Relaxed crystal structures

KSmO2 (R-3m), relaxed in r2SCAN:
{"group": "R-3m", "cell": {"a": 3.562, "c": 18.67}, "sites": [["Sm", "3a", 0, 0, 0], ["K", "3b", 0, 0, 0.5], ["O", "6c", 0, 0, 0.2697]]}

SmPaN2 (R-3m), relaxed in r2SCAN:
{"group": "R-3m", "cell": {"a": 3.536, "c": 17.293}, "sites": [["Sm", "3a", 0, 0, 0], ["Pa", "3b", 0, 0, 0.5], ["N", "6c", 0, 0, 0.2402]]}

SmPaC2 (R-3m), relaxed in r2SCAN:
{"group": "R-3m", "cell": {"a": 3.667, "c": 17.851}, "sites": [["Sm", "3a", 0, 0, 0], ["Pa", "3b", 0, 0, 0.5], ["C", "6c", 0, 0, 0.2397]]}

SmO2H (R-3m), relaxed in r2SCAN:
{"group": "R-3m", "cell": {"a": 3.638, "c": 13.768}, "sites": [["Sm", "3a", 0, 0, 0], ["H", "3b", 0, 0, 0.5], ["O", "6c", 0, 0, 0.4117]]}

SmO2H (R3m), relaxed in r2SCAN:
{"group": "R3m", "cell": {"a": 3.644, "c": 14.504}, "sites": [["Sm", "3a", 0, 0, 0], ["H", "3a", 0, 0, 0.4878], ["O", "3a", 0, 0, 0.4192], ["O", "3a", 0, 0, 0.605]]}

SmHfN2 (R-3m), relaxed in r2SCAN:
{"group": "R-3m", "cell": {"a": 3.324, "c": 16.906}, "sites": [["Sm", "3a", 0, 0, 0], ["Hf", "3b", 0, 0, 0.5], ["N", "6c", 0, 0, 0.2377]]}

SmCN2 (R-3m), relaxed in r2SCAN:
{"group": "R-3m", "cell": {"a": 3.578, "c": 16.024}, "sites": [["Sm", "3a", 0, 0, 0], ["C", "3b", 0, 0, 0.5], ["N", "6c", 0, 0, 0.4233]]}

SmTaC2 (R-3m), relaxed in r2SCAN:
{"group": "R-3m", "cell": {"a": 3.332, "c": 17.175}, "sites": [["Sm", "3a", 0, 0, 0], ["Ta", "3b", 0, 0, 0.5], ["C", "6c", 0, 0, 0.236]]}

SmPaP2 (R-3m), relaxed in r2SCAN:
{"group": "R-3m", "cell": {"a": 4.028, "c": 19.789}, "sites": [["Sm", "3a", 0, 0, 0], ["Pa", "3b", 0, 0, 0.5], ["P", "6c", 0, 0, 0.2459]]}
